Relaxed surfaces of Ba7Au4P (Cm)

Miller indices refer to the conventional cell with roughly a = 15.7 Å, b = 4.6 Å, c = 14.2 Å, beta = 105.8°. A slab's termination, or an adsorbate's site, needn't be the most stable one. Unless it was free, the lattice is the bulk crystal's, which may come from another functional.

A (001) slab (4 Au, 7 Ba and 1 P atoms), relaxed in r2SCAN with the first 6 atoms held:
12
Lattice="4.5874 0 0 -2.2937 7.765 0 0 0 27.3461" pbc="T T F"
Ba 2.294 4.744 6.737
Au 0 2.654 7.635
Ba 2.294 0.305 8.371
P 2.294 6.183 9.5
Ba 0 4.12 10.472
Ba 0 0.021 12.252
Au 2.294 2.386 12.845
Ba 0 4.208 14.618
Au 2.294 6.388 15.307
Ba 2.294 0.807 16.048
Au 0 2.78 17.467
Ba 2.294 4.919 18.211

A (001) slab (4 Au, 7 Ba and 1 P atoms), relaxed in r2SCAN with the first 6 atoms held:
12
Lattice="4.5874 0 0 -2.2937 7.765 0 0 0 27.3461" pbc="T T F"
Ba 2.294 4.873 6.582
Au 0 2.705 7.292
Ba 2.294 0.739 8.754
Au 2.294 6.335 9.514
Ba 0 4.134 10.129
Au 2.294 2.393 11.974
Ba 0 0.014 12.541
Ba 0 4.103 14.311
P 2.294 6.166 15.29
Ba 2.294 0.294 16.403
Au 0 2.641 17.148
Ba 2.294 4.732 18.051

A (001) slab with O added as an adsorbate (8 Au, 14 Ba, 1 O and 2 P atoms), relaxed in r2SCAN with the first 12 atoms held:
25
Lattice="2.2937 7.765 0 -9.1749 0 0 0 0 27.3461" pbc="T T F"
Ba -6.881 4.873 6.582
Ba -2.294 4.873 6.582
Au -4.587 2.705 7.292
Au 0 2.705 7.292
Ba -6.881 0.739 8.754
Ba -2.294 0.739 8.754
Au -6.881 6.335 9.514
Au -2.294 6.335 9.514
Ba -4.587 4.134 10.129
Ba 0 4.134 10.129
Au -6.881 2.393 11.974
Au -2.294 2.393 11.974
Ba -9.161 0.029 12.499
Ba -4.6 0.033 12.527
Ba -4.585 4.162 14.346
Ba 0.02 4.093 14.39
P -6.915 6.187 15.21
P -2.236 6.165 15.229
Ba -2.271 0.376 16.134
Ba -6.895 0.101 16.672
Au -4.607 2.482 17.164
Au 0.002 2.605 17.296
Ba -2.525 4.842 18.139
Ba -6.671 4.856 18.126
O -4.596 5.961 18.221

A (001) slab with O added as an adsorbate (8 Au, 14 Ba, 1 O and 2 P atoms), relaxed in r2SCAN with the first 12 atoms held:
25
Lattice="2.2937 7.765 0 -9.1749 0 0 0 0 27.3461" pbc="T T F"
Ba -6.881 4.744 6.737
Ba -2.294 4.744 6.737
Au -4.587 2.654 7.635
Au 0 2.654 7.635
Ba -6.881 0.305 8.371
Ba -2.294 0.305 8.371
P -6.881 6.183 9.5
P -2.294 6.183 9.5
Ba -4.587 4.12 10.472
Ba 0 4.12 10.472
Ba -4.587 0.021 12.252
Ba 0 0.021 12.252
Au -6.876 2.483 12.469
Au -2.301 2.325 12.888
Ba -4.616 4.062 14.643
Ba 0.024 4.033 14.663
Au -6.917 6.247 15.246
Au -2.272 6.247 15.243
Ba -2.275 0.684 15.981
Ba -6.929 0.303 16.762
Au -4.542 2.521 17.479
Au -0.068 2.661 17.54
O -4.611 6.106 18.234
Ba -6.647 4.931 18.34
Ba -2.539 4.981 18.344

A (001) slab with O2H added as an adsorbate (8 Au, 14 Ba, 1 H, 2 O and 2 P atoms), relaxed in r2SCAN with the first 12 atoms held:
27
Lattice="2.2937 7.765 0 -9.1749 0 0 0 0 27.3461" pbc="T T F"
Ba -6.881 4.744 6.737
Ba -2.294 4.744 6.737
Au -4.587 2.654 7.635
Au 0 2.654 7.635
Ba -6.881 0.305 8.371
Ba -2.294 0.305 8.371
P -6.881 6.183 9.5
P -2.294 6.183 9.5
Ba -4.587 4.12 10.472
Ba 0 4.12 10.472
Ba -4.587 0.021 12.252
Ba 0 0.021 12.252
Au -6.905 2.455 12.714
Au -2.267 2.376 12.884
Ba -4.597 4.174 14.521
Ba 0.012 4.228 14.694
Au -6.865 6.388 15.325
Au -2.306 6.376 15.31
Ba -2.305 0.876 15.96
Ba -6.87 0.769 16.326
Au -4.535 2.776 17.31
Au -0.061 2.942 17.579
O -4.602 7.17 18.518
Ba -6.517 5.247 18.635
Ba -2.674 5.265 18.663
H -6.891 0.056 19.231
O -4.594 4.207 19.28

A (001) slab with O2H added as an adsorbate (8 Au, 14 Ba, 1 H, 2 O and 2 P atoms), relaxed in r2SCAN with the first 12 atoms held:
27
Lattice="2.2937 7.765 0 -9.1749 0 0 0 0 27.3461" pbc="T T F"
Ba -6.881 4.873 6.582
Ba -2.294 4.873 6.582
Au -4.587 2.705 7.292
Au 0 2.705 7.292
Ba -6.881 0.739 8.754
Ba -2.294 0.739 8.754
Au -6.881 6.335 9.514
Au -2.294 6.335 9.514
Ba -4.587 4.134 10.129
Ba 0 4.134 10.129
Au -6.881 2.393 11.974
Au -2.294 2.393 11.974
Ba -9.163 0.012 12.561
Ba -2.293 7.751 12.64
Ba -0.019 4.133 14.181
Ba -4.498 4.038 14.369
P -6.839 5.987 15.104
P -2.261 6.143 15.407
Ba -7.034 0.149 16.63
Ba -2.065 0.13 16.588
Au -0.007 2.69 16.976
Au -4.519 2.453 17.198
Ba -6.819 4.658 18.02
Ba -2.282 4.609 18.073
O -6.776 7.23 18.108
H -8.798 1.147 19.002
O -8.409 0.263 19.168

A (001) slab with O2H added as an adsorbate (8 Au, 14 Ba, 1 H, 2 O and 2 P atoms), relaxed in r2SCAN with the first 12 atoms held:
27
Lattice="2.2937 7.765 0 -9.1749 0 0 0 0 27.3461" pbc="T T F"
Ba -6.881 4.744 6.737
Ba -2.294 4.744 6.737
Au -4.587 2.654 7.635
Au 0 2.654 7.635
Ba -6.881 0.305 8.371
Ba -2.294 0.305 8.371
P -6.881 6.183 9.5
P -2.294 6.183 9.5
Ba -4.587 4.12 10.472
Ba 0 4.12 10.472
Ba -4.587 0.021 12.252
Ba 0 0.021 12.252
Au -2.268 2.426 12.417
Au -6.924 2.373 12.509
Ba -4.652 3.753 14.503
Au -2.38 5.878 14.859
Ba 0.044 3.796 14.965
Au -6.745 6.055 15.211
Ba -6.67 0.15 16.485
Ba -0.22 7.615 16.667
Au -4.567 2.536 17.387
O 0.028 5.216 17.377
Au -0.007 1.87 17.744
Ba -2.128 4.587 18.249
O -2.548 7.105 18.224
Ba -7.12 4.478 18.29
H -4.825 0.033 18.895

A (001) slab with OH added as an adsorbate (8 Au, 14 Ba, 1 H, 1 O and 2 P atoms), relaxed in r2SCAN with the first 12 atoms held:
26
Lattice="2.2937 7.765 0 -9.1749 0 0 0 0 27.3461" pbc="T T F"
Ba -6.881 4.873 6.582
Ba -2.294 4.873 6.582
Au -4.587 2.705 7.292
Au 0 2.705 7.292
Ba -6.881 0.739 8.754
Ba -2.294 0.739 8.754
Au -6.881 6.335 9.514
Au -2.294 6.335 9.514
Ba -4.587 4.134 10.129
Ba 0 4.134 10.129
Au -6.881 2.393 11.974
Au -2.294 2.393 11.974
Ba -4.587 0.019 12.547
Ba 0.001 0.018 12.534
Ba -4.585 4.123 14.263
Ba 0 4.091 14.367
P -6.886 6.173 15.269
P -2.289 6.162 15.281
Ba -2.29 0.293 16.362
Ba -6.888 0.217 16.529
Au -4.624 2.604 17.107
Au 0.021 2.62 17.256
Ba -6.769 4.818 18.099
Ba -2.424 4.773 18.087
O -4.585 6.242 18.584
H -4.574 6.75 19.404

A (001) slab with OH added as an adsorbate (8 Au, 14 Ba, 1 H, 1 O and 2 P atoms), relaxed in r2SCAN with the first 12 atoms held:
26
Lattice="2.2937 7.765 0 -9.1749 0 0 0 0 27.3461" pbc="T T F"
Ba -6.881 4.744 6.737
Ba -2.294 4.744 6.737
Au -4.587 2.654 7.635
Au 0 2.654 7.635
Ba -6.881 0.305 8.371
Ba -2.294 0.305 8.371
P -6.881 6.183 9.5
P -2.294 6.183 9.5
Ba -4.587 4.12 10.472
Ba 0 4.12 10.472
Ba -4.587 0.021 12.252
Ba 0 0.021 12.252
Au -2.304 2.432 12.669
Au -6.868 2.356 12.856
Ba -0.018 4.091 14.569
Ba -4.567 4.117 14.655
Au -6.884 6.318 15.264
Au -2.289 6.318 15.264
Ba -6.861 0.763 16.021
Ba -2.313 0.534 16.518
Au 0.024 2.707 17.446
Au -4.607 2.771 17.548
Ba -7.027 5.016 18.258
Ba -2.141 4.989 18.253
O -0.005 6.502 18.603
H 0.01 7.09 19.371

A (001) slab (4 Au, 7 Ba and 1 P atoms), relaxed in RPBE with the first 8 atoms held:
12
Lattice="4.701 0 0 -2.3505 7.9306 0 0 0 27.608" pbc="T T F"
Ba 2.351 4.978 6.76
Au 0 2.784 7.559
Ba 2.351 0.398 8.479
P 2.351 6.388 9.544
Ba 0 4.298 10.471
Ba 2.351 7.911 12.374
Au 2.351 2.41 12.951
Ba 0 4.176 14.874
Au 2.351 6.435 15.507
Ba 2.351 0.716 16.276
Au 0 2.726 17.806
Ba 2.351 4.949 18.469

A (001) slab with N added as an adsorbate (8 Au, 14 Ba, 1 N and 2 P atoms), relaxed in RPBE with the first 16 atoms held:
25
Lattice="2.3505 7.9306 0 -9.402 0 0 0 0 27.608" pbc="T T F"
Ba -7.052 4.987 6.674
Ba -2.351 4.987 6.674
Au -4.701 2.745 7.303
Au 0 2.745 7.303
Ba -7.052 0.723 8.84
Ba -2.351 0.723 8.84
Au -7.052 6.458 9.676
Au -2.351 6.458 9.676
Ba -4.701 4.176 10.234
Ba 0 4.176 10.234
Au -7.052 2.41 12.157
Au -2.351 2.41 12.157
Ba -7.052 7.911 12.734
Ba -2.351 7.911 12.734
Ba -4.701 4.298 14.637
Ba 0 4.298 14.637
P -6.973 6.32 15.44
P -2.428 6.308 15.431
Ba -7.025 0.393 16.258
Ba -2.388 0.06 16.912
Au 0.047 2.456 17.529
Au -4.775 2.651 17.626
Ba -2.102 4.974 18.431
N -0.026 6.043 18.406
Ba -7.317 5.033 18.451

A (001) slab with N added as an adsorbate (8 Au, 14 Ba, 1 N and 2 P atoms), relaxed in RPBE with the first 16 atoms held:
25
Lattice="2.3505 7.9306 0 -9.402 0 0 0 0 27.608" pbc="T T F"
Ba -7.052 4.978 6.76
Ba -2.351 4.978 6.76
Au -4.701 2.784 7.559
Au 0 2.784 7.559
Ba -7.052 0.398 8.479
Ba -2.351 0.398 8.479
P -7.052 6.388 9.544
P -2.351 6.388 9.544
Ba -4.701 4.298 10.471
Ba 0 4.298 10.471
Ba -7.052 7.911 12.374
Ba -2.351 7.911 12.374
Au -7.052 2.41 12.951
Au -2.351 2.41 12.951
Ba -4.701 4.176 14.874
Ba 0 4.176 14.874
Au -6.993 6.441 15.392
Au -2.416 6.4 15.371
Ba -7.021 0.751 16.112
Ba -2.405 0.367 16.87
Au 0.111 2.543 17.794
Au -4.831 2.749 17.802
N -0.023 6.213 18.194
Ba -2.061 5.133 18.618
Ba -7.331 5.236 18.638

A (001) slab (8 Au, 14 Ba and 2 P atoms), relaxed in RPBE with the first 16 atoms held:
24
Lattice="2.3505 7.9306 0 -9.402 0 0 0 0 27.608" pbc="T T F"
Ba -7.052 4.987 6.674
Ba -2.351 4.987 6.674
Au -4.701 2.745 7.303
Au 0 2.745 7.303
Ba -7.052 0.723 8.84
Ba -2.351 0.723 8.84
Au -7.052 6.458 9.676
Au -2.351 6.458 9.676
Ba -4.701 4.176 10.234
Ba 0 4.176 10.234
Au -7.052 2.41 12.157
Au -2.351 2.41 12.157
Ba -7.052 7.911 12.734
Ba -2.351 7.911 12.734
Ba -4.701 4.298 14.637
Ba 0 4.298 14.637
P -7.049 6.385 15.557
P -2.354 6.387 15.56
Ba -7.051 0.404 16.613
Ba -2.351 0.404 16.598
Au -4.704 2.796 17.554
Au 0.003 2.78 17.554
Ba -7.058 4.989 18.344
Ba -2.344 4.984 18.344
